Relaxed structures from a DFT study of the W vacancy at the top of the slip by 1/2[1-11] on (110) in W (Im-3m)

They can include metastable forms and reference structures, such as a clean host or a free molecule. Learned potentials proposed many of the starting structures, and made any amorphous part.

A guest at one site (W119), relaxed in r2SCAN with the slip held:
119
Lattice="7.3183 -5.1748 0 1.8296 10.3497 0 0.4574 -1.2937 22.5901" pbc="T T T"
W 5.489 -3.882 1.033
W 1.828 -1.293 1.032
W 4.575 -1.294 1.031
W 7.319 -1.294 1.033
W 0.915 1.294 1.034
W 3.659 1.294 1.033
W 6.403 1.294 1.035
W 2.745 3.881 1.031
W 5.488 3.881 1.035
W 8.233 3.881 1.032
W 1.83 6.468 1.035
W 4.574 6.469 1.036
W 7.319 -5.173 3.283
W 3.659 -2.588 3.278
W 6.402 -2.586 3.278
W 2.746 -0.001 3.277
W 5.49 0.001 3.278
W 8.237 -0.001 3.28
W 1.828 2.586 3.283
W 4.571 2.589 3.28
W 7.319 2.59 3.282
W 3.658 5.172 3.283
W 6.406 5.172 3.28
W 2.74 7.763 3.281
W 5.484 -3.879 5.521
W 1.832 -1.296 5.52
W 4.574 -1.294 5.528
W 7.316 -1.292 5.52
W 0.915 1.294 5.521
W 3.663 1.291 5.52
W 6.406 1.297 5.517
W 2.741 3.876 5.533
W 5.489 3.881 5.53
W 8.237 3.887 5.533
W 1.829 6.469 5.525
W 4.572 6.466 5.517
W 7.32 -5.164 7.782
W 3.66 -2.588 7.754
W 6.428 -2.606 7.761
W 2.72 0.018 7.76
W 5.489 0.001 7.754
W 8.233 -0.005 7.758
W 1.827 2.577 7.782
W 4.575 2.583 7.76
W 7.315 2.579 7.759
W 3.664 5.184 7.758
W 6.403 5.179 7.759
W 2.744 7.766 7.757
W 5.526 -3.871 10.023
W 7.337 -1.357 9.976
W 4.573 -1.29 9.951
W 1.811 -1.236 9.973
W 3.619 1.285 10.022
W 6.423 1.259 10.008
W 2.736 3.867 9.98
W 5.488 3.881 9.986
W 8.243 3.897 9.982
W 1.831 6.468 10.005
W 4.556 6.504 10.008
W 6.871 -3.874 12.324
W 2.275 1.286 12.324
W 3.197 -1.276 12.384
W 5.954 -1.313 12.39
W 5.029 1.296 12.426
W 7.771 1.294 12.442
W 1.38 3.901 12.418
W 4.118 3.882 12.409
W 6.858 3.879 12.411
W 3.208 6.472 12.439
W 5.95 6.464 12.428
W 2.277 9.038 12.417
W 5.038 -2.589 14.635
W 7.774 -2.594 14.631
W 1.374 0.006 14.629
W 4.109 0.002 14.635
W 3.193 2.591 14.645
W 7.786 5.171 14.646
W 6.86 -0.004 14.659
W 5.94 2.59 14.658
W 8.687 2.589 14.664
W 2.292 5.172 14.664
W 5.036 5.173 14.657
W 4.117 7.767 14.659
W 6.862 -3.88 16.88
W 3.203 -1.294 16.884
W 5.945 -1.293 16.884
W 2.286 1.292 16.88
W 5.029 1.294 16.887
W 7.774 1.294 16.892
W 1.371 3.879 16.889
W 4.116 3.878 16.89
W 6.862 3.884 16.889
W 3.203 6.469 16.893
W 5.948 6.468 16.888
W 2.289 9.058 16.89
W 5.032 -2.587 19.132
W 7.775 -2.589 19.13
W 1.373 0.002 19.129
W 4.115 0 19.131
W 6.86 -0.002 19.13
W 3.201 2.588 19.131
W 5.945 2.586 19.133
W 8.69 2.588 19.133
W 2.286 5.174 19.133
W 5.033 5.176 19.132
W 7.777 5.176 19.132
W 4.117 7.762 19.132
W 6.862 -3.881 21.378
W 3.201 -1.293 21.378
W 5.946 -1.295 21.379
W 2.287 1.294 21.38
W 5.033 1.293 21.378
W 7.776 1.293 21.38
W 1.371 3.881 21.379
W 4.116 3.881 21.38
W 6.86 3.882 21.38
W 3.203 6.469 21.379
W 5.946 6.468 21.379
W 2.287 9.057 21.379

A guest at one site (W119), relaxed in r2SCAN with the slip held:
119
Lattice="7.3183 -5.1748 0 1.8296 10.3497 0 0.4574 -1.2937 22.5901" pbc="T T T"
W 5.488 -3.881 1.036
W 1.83 -1.295 1.036
W 4.574 -1.293 1.035
W 7.321 -1.295 1.037
W 0.913 1.292 1.039
W 3.657 1.296 1.038
W 6.404 1.296 1.038
W 2.744 3.879 1.038
W 5.491 3.879 1.038
W 8.235 3.883 1.039
W 1.826 6.47 1.037
W 4.574 6.467 1.035
W 7.318 -5.175 3.286
W 3.659 -2.587 3.288
W 6.402 -2.586 3.276
W 2.746 -0.001 3.277
W 5.491 0.002 3.277
W 8.233 0 3.286
W 1.825 2.58 3.293
W 4.574 2.588 3.287
W 7.323 2.594 3.293
W 3.657 5.173 3.277
W 6.402 5.176 3.277
W 2.747 7.76 3.276
W 5.503 -3.893 5.534
W 1.816 -1.282 5.534
W 4.574 -1.296 5.513
W 7.316 -1.299 5.52
W 0.907 1.284 5.541
W 3.656 1.289 5.521
W 6.399 1.287 5.519
W 2.749 3.888 5.519
W 5.491 3.885 5.521
W 8.243 3.893 5.54
W 1.83 6.474 5.52
W 4.574 6.47 5.513
W 3.659 -2.588 7.742
W 6.412 -2.609 7.745
W 5.486 -0.012 7.746
W 8.234 0 7.75
W 1.821 2.574 7.738
W 4.574 2.588 7.748
W 7.326 2.601 7.738
W 3.662 5.185 7.747
W 2.737 7.784 7.744
W 2.725 -0.001 7.753
W 6.424 5.176 7.754
W 5.5 -3.886 9.946
W 1.818 -1.288 9.948
W 8.266 3.901 9.949
W 4.569 -1.287 9.995
W 7.327 -1.306 9.984
W 0.882 1.276 9.95
W 3.657 1.297 9.971
W 6.407 1.289 9.983
W 2.741 3.885 9.985
W 5.491 3.875 9.973
W 1.821 6.482 9.982
W 4.579 6.461 9.995
W 6.869 -3.872 12.395
W 3.197 -1.297 12.405
W 5.948 -1.287 12.423
W 2.285 1.285 12.395
W 5.031 1.295 12.415
W 7.775 1.293 12.414
W 1.373 3.883 12.416
W 4.118 3.882 12.416
W 6.863 3.89 12.397
W 3.2 6.462 12.422
W 5.951 6.471 12.403
W 2.277 9.045 12.394
W 1.371 -0.001 14.646
W 7.777 5.176 14.647
W 5.033 -2.588 14.654
W 7.779 -2.59 14.656
W 4.115 0.001 14.654
W 6.862 0 14.661
W 3.201 2.586 14.654
W 5.947 2.589 14.655
W 8.688 2.589 14.658
W 2.286 5.174 14.661
W 5.033 5.174 14.656
W 4.115 7.763 14.653
W 6.861 -3.881 16.891
W 3.201 -1.293 16.892
W 5.945 -1.294 16.893
W 2.287 1.292 16.893
W 5.031 1.294 16.893
W 7.775 1.294 16.895
W 1.372 3.88 16.895
W 4.118 3.88 16.893
W 6.861 3.883 16.893
W 3.202 6.469 16.895
W 5.946 6.468 16.892
W 2.287 9.056 16.89
W 5.031 -2.588 19.137
W 7.774 -2.587 19.136
W 1.372 0 19.136
W 4.117 0 19.137
W 6.861 0 19.137
W 3.202 2.587 19.137
W 5.945 2.588 19.137
W 8.691 2.588 19.137
W 2.288 5.175 19.137
W 5.032 5.175 19.137
W 7.776 5.174 19.134
W 4.117 7.763 19.135
W 6.861 -3.881 21.385
W 3.201 -1.293 21.384
W 5.945 -1.294 21.386
W 2.287 1.294 21.383
W 5.032 1.293 21.385
W 7.776 1.294 21.384
W 1.372 3.881 21.385
W 4.116 3.881 21.386
W 6.862 3.881 21.384
W 3.202 6.469 21.384
W 5.946 6.468 21.381
W 2.288 9.056 21.384

A guest at one site (W119), relaxed in r2SCAN with the slip held:
119
Lattice="7.3183 -5.1748 0 1.8296 10.3497 0 0.4574 -1.2937 22.5901" pbc="T T T"
W 5.487 -3.88 1.034
W 1.831 -1.294 1.033
W 4.574 -1.293 1.045
W 7.316 -1.293 1.033
W 0.915 1.294 1.042
W 3.661 1.292 1.034
W 6.405 1.296 1.034
W 5.488 3.881 1.043
W 1.829 6.468 1.044
W 4.572 6.467 1.035
W 2.74 3.874 1.052
W 8.238 3.889 1.051
W 7.325 -5.166 3.297
W 3.659 -2.585 3.27
W 6.42 -2.599 3.291
W 2.729 0.012 3.292
W 5.489 -0.003 3.27
W 8.232 -0.005 3.281
W 1.822 2.576 3.295
W 4.57 2.584 3.281
W 7.313 2.58 3.28
W 3.664 5.182 3.28
W 6.407 5.179 3.282
W 2.745 7.768 3.281
W 5.509 -3.876 5.512
W 1.823 -1.268 5.51
W 4.575 -1.294 5.507
W 7.325 -1.322 5.511
W 3.638 1.288 5.51
W 6.398 1.284 5.508
W 2.735 3.867 5.506
W 5.489 3.881 5.511
W 8.242 3.897 5.507
W 1.83 6.468 5.511
W 4.58 6.48 5.509
W 7.331 -5.159 7.717
W 3.663 -2.587 7.749
W 6.421 -2.6 7.718
W 2.726 0.012 7.717
W 5.485 0 7.748
W 8.233 -0.005 7.732
W 1.816 2.571 7.714
W 4.571 2.583 7.729
W 7.317 2.58 7.737
W 3.662 5.182 7.737
W 6.407 5.18 7.73
W 2.744 7.768 7.733
W 5.493 -3.892 9.987
W 1.838 -1.291 9.981
W 4.575 -1.293 9.961
W 7.31 -1.295 9.98
W 0.915 1.293 9.973
W 3.656 1.305 9.987
W 6.406 1.298 9.982
W 2.741 3.872 9.959
W 5.488 3.881 9.962
W 8.236 3.89 9.958
W 1.83 6.468 9.973
W 4.571 6.463 9.983
W 6.86 -3.88 12.418
W 3.203 -1.293 12.414
W 5.947 -1.295 12.415
W 2.286 1.294 12.418
W 5.034 1.292 12.418
W 7.779 1.293 12.417
W 1.373 3.881 12.414
W 4.113 3.878 12.402
W 6.864 3.883 12.402
W 3.2 6.471 12.418
W 5.942 6.47 12.422
W 2.286 9.056 12.416
W 5.032 -2.587 14.662
W 7.775 -2.588 14.661
W 1.373 0 14.659
W 4.116 0 14.662
W 6.862 -0.001 14.661
W 3.203 2.588 14.659
W 5.946 2.589 14.656
W 8.689 2.589 14.66
W 2.288 5.173 14.659
W 5.032 5.174 14.656
W 7.775 5.174 14.659
W 4.116 7.763 14.662
W 6.861 -3.882 16.897
W 3.201 -1.294 16.898
W 5.946 -1.293 16.899
W 2.287 1.295 16.899
W 5.032 1.294 16.897
W 7.776 1.294 16.898
W 1.372 3.881 16.898
W 4.117 3.881 16.897
W 6.859 3.882 16.898
W 3.202 6.467 16.897
W 5.946 6.469 16.898
W 2.286 9.056 16.898
W 5.031 -2.588 19.139
W 7.776 -2.587 19.142
W 1.373 0 19.142
W 4.116 0.001 19.141
W 6.861 0.001 19.144
W 3.202 2.587 19.139
W 5.946 2.587 19.142
W 8.69 2.588 19.14
W 2.288 5.175 19.143
W 5.031 5.175 19.144
W 7.776 5.174 19.141
W 4.116 7.762 19.142
W 6.86 -3.881 21.387
W 3.204 -1.295 21.387
W 5.946 -1.293 21.386
W 2.286 1.293 21.39
W 5.029 1.297 21.389
W 7.777 1.295 21.389
W 1.375 3.88 21.388
W 4.116 3.88 21.389
W 6.863 3.878 21.388
W 3.198 6.47 21.389
W 5.946 6.468 21.386
W 2.288 9.058 21.39

A guest at one site (W119), relaxed in r2SCAN with the slip held:
119
Lattice="7.3183 -5.1748 0 1.8296 10.3497 0 0.4574 -1.2937 22.5901" pbc="T T T"
W 4.574 -1.296 1.028
W 7.317 -1.299 1.041
W 3.654 1.29 1.04
W 6.398 1.287 1.038
W 2.75 3.888 1.037
W 5.493 3.884 1.04
W 1.83 6.474 1.04
W 4.574 6.471 1.028
W 5.505 -3.894 1.053
W 1.813 -1.281 1.053
W 0.909 1.283 1.055
W 8.24 3.893 1.055
W 3.659 -2.587 3.27
W 6.41 -2.613 3.272
W 2.724 -0.005 3.269
W 5.483 -0.009 3.271
W 8.234 0 3.272
W 1.819 2.571 3.271
W 4.574 2.587 3.272
W 7.328 2.604 3.271
W 3.665 5.183 3.271
W 6.424 5.181 3.27
W 2.737 7.789 3.271
W 5.504 -3.893 5.485
W 1.814 -1.282 5.485
W 4.574 -1.296 5.509
W 7.318 -1.3 5.499
W 0.907 1.283 5.482
W 3.655 1.291 5.498
W 6.399 1.287 5.501
W 2.749 3.887 5.502
W 5.493 3.884 5.498
W 8.24 3.892 5.482
W 1.83 6.475 5.498
W 4.574 6.471 5.51
W 7.319 -5.175 7.727
W 3.659 -2.587 7.725
W 6.401 -2.586 7.74
W 2.746 -0.003 7.739
W 5.49 0.001 7.736
W 8.233 0 7.729
W 1.826 2.58 7.72
W 4.574 2.587 7.727
W 7.322 2.595 7.72
W 3.658 5.174 7.736
W 6.402 5.178 7.74
W 2.747 7.761 7.741
W 5.488 -3.881 9.978
W 1.831 -1.294 9.978
W 4.574 -1.293 9.981
W 7.323 -1.296 9.976
W 0.913 1.292 9.975
W 3.658 1.298 9.977
W 6.405 1.296 9.974
W 2.743 3.879 9.975
W 5.49 3.878 9.977
W 8.235 3.882 9.975
W 1.825 6.473 9.978
W 4.573 6.467 9.981
W 6.862 -3.879 12.418
W 3.201 -1.292 12.422
W 5.945 -1.293 12.415
W 2.286 1.293 12.418
W 5.032 1.294 12.415
W 7.775 1.29 12.416
W 1.373 3.881 12.415
W 4.116 3.88 12.414
W 6.861 3.882 12.418
W 3.202 6.47 12.42
W 5.947 6.467 12.421
W 2.287 9.056 12.416
W 5.031 -2.588 14.665
W 7.775 -2.586 14.663
W 1.371 0.001 14.664
W 4.118 0 14.664
W 6.861 0 14.663
W 3.202 2.588 14.663
W 5.945 2.587 14.664
W 8.69 2.587 14.663
W 2.288 5.174 14.662
W 5.032 5.175 14.665
W 7.776 5.174 14.662
W 4.117 7.763 14.664
W 6.861 -3.881 16.903
W 3.201 -1.292 16.902
W 5.946 -1.293 16.905
W 2.287 1.294 16.901
W 5.031 1.293 16.903
W 7.776 1.293 16.901
W 1.372 3.881 16.904
W 4.116 3.881 16.904
W 6.862 3.88 16.902
W 3.201 6.469 16.903
W 5.946 6.468 16.901
W 2.287 9.056 16.902
W 5.033 -2.586 19.143
W 7.779 -2.588 19.146
W 1.371 -0.002 19.147
W 4.114 0.003 19.146
W 6.862 0.002 19.148
W 3.201 2.586 19.147
W 5.948 2.585 19.145
W 8.691 2.589 19.147
W 2.284 5.176 19.146
W 5.031 5.174 19.143
W 7.775 5.176 19.144
W 4.118 7.761 19.144
W 6.859 -3.88 21.385
W 3.204 -1.295 21.385
W 5.948 -1.292 21.386
W 2.282 1.287 21.402
W 5.031 1.294 21.396
W 7.78 1.301 21.402
W 1.372 3.881 21.395
W 4.115 3.879 21.386
W 6.859 3.882 21.385
W 3.204 6.468 21.385
W 5.946 6.468 21.397
W 2.287 9.056 21.394

A guest at one site (W119), relaxed in r2SCAN with the slip held:
119
Lattice="7.3183 -5.1748 0 1.8296 10.3497 0 0.4574 -1.2937 22.5901" pbc="T T T"
W 5.509 -3.877 1.029
W 1.824 -1.27 1.029
W 4.574 -1.294 1.028
W 7.324 -1.32 1.029
W 3.637 1.29 1.028
W 6.398 1.285 1.028
W 2.733 3.865 1.028
W 5.489 3.881 1.028
W 8.244 3.899 1.028
W 1.829 6.469 1.028
W 4.581 6.478 1.029
W 7.324 -5.163 3.245
W 6.419 -2.599 3.248
W 2.728 0.011 3.247
W 1.824 2.576 3.245
W 3.659 -2.585 3.272
W 5.489 -0.002 3.271
W 8.233 -0.006 3.26
W 4.57 2.584 3.26
W 7.313 2.58 3.262
W 3.664 5.181 3.262
W 6.407 5.178 3.26
W 2.745 7.768 3.259
W 5.486 -3.879 5.504
W 1.831 -1.294 5.505
W 4.574 -1.294 5.493
W 7.317 -1.293 5.505
W 0.915 1.294 5.496
W 3.662 1.292 5.504
W 6.404 1.295 5.503
W 2.74 3.874 5.487
W 5.489 3.881 5.494
W 8.237 3.888 5.486
W 1.83 6.468 5.494
W 4.573 6.467 5.503
W 7.319 -5.172 7.734
W 3.658 -2.588 7.739
W 6.401 -2.587 7.737
W 2.746 -0.001 7.736
W 5.49 0 7.738
W 8.236 -0.002 7.734
W 1.829 2.586 7.734
W 4.572 2.59 7.735
W 7.32 2.59 7.734
W 3.658 5.173 7.734
W 6.405 5.172 7.735
W 2.741 7.763 7.734
W 5.488 -3.882 9.982
W 1.828 -1.294 9.981
W 4.574 -1.293 9.984
W 7.319 -1.294 9.982
W 0.914 1.292 9.98
W 3.66 1.294 9.98
W 6.404 1.295 9.976
W 2.747 3.88 9.984
W 5.49 3.882 9.98
W 8.232 3.88 9.983
W 1.829 6.468 9.977
W 4.572 6.47 9.977
W 6.862 -3.88 12.422
W 3.202 -1.295 12.421
W 5.947 -1.292 12.424
W 2.287 1.294 12.422
W 5.033 1.294 12.421
W 7.776 1.292 12.42
W 1.371 3.883 12.422
W 4.116 3.882 12.423
W 6.86 3.881 12.423
W 3.202 6.467 12.42
W 5.946 6.466 12.421
W 2.286 9.057 12.423
W 5.031 -2.587 14.668
W 7.776 -2.588 14.669
W 1.372 0 14.669
W 4.116 0.001 14.668
W 6.86 0.001 14.671
W 3.202 2.588 14.667
W 5.946 2.587 14.669
W 8.691 2.587 14.667
W 2.287 5.176 14.669
W 5.031 5.174 14.672
W 7.776 5.174 14.668
W 4.117 7.762 14.667
W 6.86 -3.881 16.906
W 3.202 -1.295 16.906
W 5.947 -1.293 16.904
W 2.286 1.292 16.908
W 5.029 1.296 16.907
W 7.777 1.295 16.907
W 1.375 3.88 16.907
W 4.116 3.88 16.908
W 6.863 3.878 16.907
W 3.198 6.47 16.907
W 5.945 6.468 16.904
W 2.288 9.058 16.908
W 7.774 -2.587 19.141
W 4.119 -0.002 19.142
W 6.863 0.002 19.143
W 5.029 5.173 19.144
W 7.774 5.176 19.142
W 4.119 7.761 19.142
W 5.031 -2.587 19.154
W 1.372 0 19.151
W 3.196 2.581 19.16
W 5.946 2.588 19.153
W 8.696 2.594 19.16
W 2.287 5.175 19.152
W 6.879 -3.894 21.404
W 3.184 -1.281 21.404
W 5.946 -1.296 21.379
W 2.281 1.282 21.405
W 5.028 1.29 21.391
W 7.77 1.286 21.388
W 1.371 3.876 21.392
W 4.122 3.889 21.389
W 6.864 3.885 21.391
W 3.203 6.474 21.392
W 5.947 6.471 21.379
W 2.292 9.066 21.406
